Relaxed crystal structures

CuAlGeS4 (Imma), relaxed in r2SCAN:
{"group": "Imma", "cell": {"a": 7.068, "b": 7.025, "c": 9.911}, "sites": [["Cu", "4e", 0, 0.25, 0.3813], ["Al", "4a", 0, 0, 0], ["Ge", "4d", 0.25, 0.25, 0.75], ["S", "8h", 0, -0.0109, 0.2441], ["S", "8i", 0.233, 0.25, -0.0078]]}

AgAlSnS4 (Imma), relaxed in r2SCAN:
{"group": "Imma", "cell": {"a": 7.561, "b": 7.289, "c": 10.483}, "sites": [["Ag", "4e", 0, 0.25, 0.3929], ["Al", "4a", 0, 0, 0], ["Sn", "4d", 0.25, 0.25, 0.75], ["S", "8h", 0, -0.0099, 0.235], ["S", "8i", 0.2161, 0.25, -0.0071]]}

CuGaSnS4 (Imma), relaxed in r2SCAN:
{"group": "Imma", "cell": {"a": 7.308, "b": 7.199, "c": 10.271}, "sites": [["Cu", "4e", 0, 0.25, 0.3844], ["Ga", "4a", 0, 0, 0], ["Sn", "4d", 0.25, 0.25, 0.75], ["S", "8h", 0, -0.0004, 0.2433], ["S", "8i", 0.2323, 0.25, -0.0023]]}

CuAlSnS4 (Cmcm), relaxed in r2SCAN:
{"group": "Cmcm", "cell": {"a": 7.037, "b": 10.443, "c": 7.694}, "sites": [["Sn", "4a", 0, 0, 0], ["Al", "4c", 0, 0.3435, 0.25], ["Cu", "4c", 0, 0.6504, 0.25], ["S", "8f", 0, 0.2393, 0.0004], ["S", "8g", 0.2413, 0.4971, 0.25]]}
